Relaxed crystal structures

TiIr2 (Cmmm), relaxed in r2SCAN:
{"group": "Cmmm", "cell": {"a": 11.892, "b": 3.866, "c": 3.787}, "sites": [["Ti", "4g", 0.3443, 0, 0], ["Ir", "4h", 0.1659, 0, 0.5], ["Ir", "2c", 0.5, 0, 0.5], ["Ir", "2a", 0, 0, 0]]}

Ti2Ir3 (I4/mmm), relaxed in r2SCAN:
{"group": "I4/mmm", "cell": {"a": 2.909, "c": 17.55}, "sites": [["Ir", "2a", 0, 0, 0], ["Ir", "4e", 0, 0, 0.1917], ["Ti", "4e", 0, 0, 0.3989]]}

TiIr2 (Cmcm), relaxed in r2SCAN:
{"group": "Cmcm", "cell": {"a": 8.334, "b": 4.814, "c": 4.394}, "sites": [["Ti", "4c", 0, 0.1958, 0.25], ["Ir", "8g", 0.3298, 0.1635, 0.25]]}

TiIr2 (Immm), no spin, relaxed in r2SCAN:
{"group": "Immm", "cell": {"a": 2.778, "b": 8.454, "c": 3.742}, "sites": [["Ti", "2a", 0, 0, 0], ["Ir", "4g", 0, 0.3379, 0]]}

Ti8O15 (P-1), relaxed in r2SCAN:
{"group": "P-1", "cell": {"a": 5.528, "b": 7.122, "c": 13.386, "alpha": 100.47, "beta": 96.25, "gamma": 108.48}, "sites": [["Ti", "2i", 0.0117, 0.3104, 0.3104], ["Ti", "2i", 0.0165, 0.8172, 0.3081], ["Ti", "2i", 0.2682, 0.2776, 0.9542], ["Ti", "2i", 0.2765, 0.7763, 0.9485], ["Ti", "2i", 0.3261, 0.3992, 0.5652], ["Ti", "2i", 0.336, 0.8989, 0.5635], ["Ti", "2i", 0.3566, 0.5357, 0.1811], ["Ti", "2i", 0.3646, 0.0318, 0.1782], ["O", "2i", 0.0097, 0.6474, 0.8398], ["O", "2i", 0.0376, 0.2776, 0.4457], ["O", "2i", 0.0742, 0.8561, 0.0491], ["O", "2i", 0.0831, 0.444, 0.6541], ["O", "2i", 0.1022, 0.0669, 0.2572], ["O", "2i", 0.2339, 0.1407, 0.6106], ["O", "2i", 0.2664, 0.7654, 0.2179], ["O", "2i", 0.2813, 0.324, 0.822], ["O", "2i", 0.3009, 0.931, 0.4218], ["O", "2i", 0.3081, 0.5546, 0.0243], ["O", "2i", 0.3508, 0.8544, 0.7112], ["O", "2i", 0.3777, 0.4791, 0.3116], ["O", "2i", 0.4103, 0.0522, 0.9209], ["O", "2i", 0.4132, 0.2652, 0.1059], ["O", "2i", 0.4295, 0.6537, 0.5228]]}
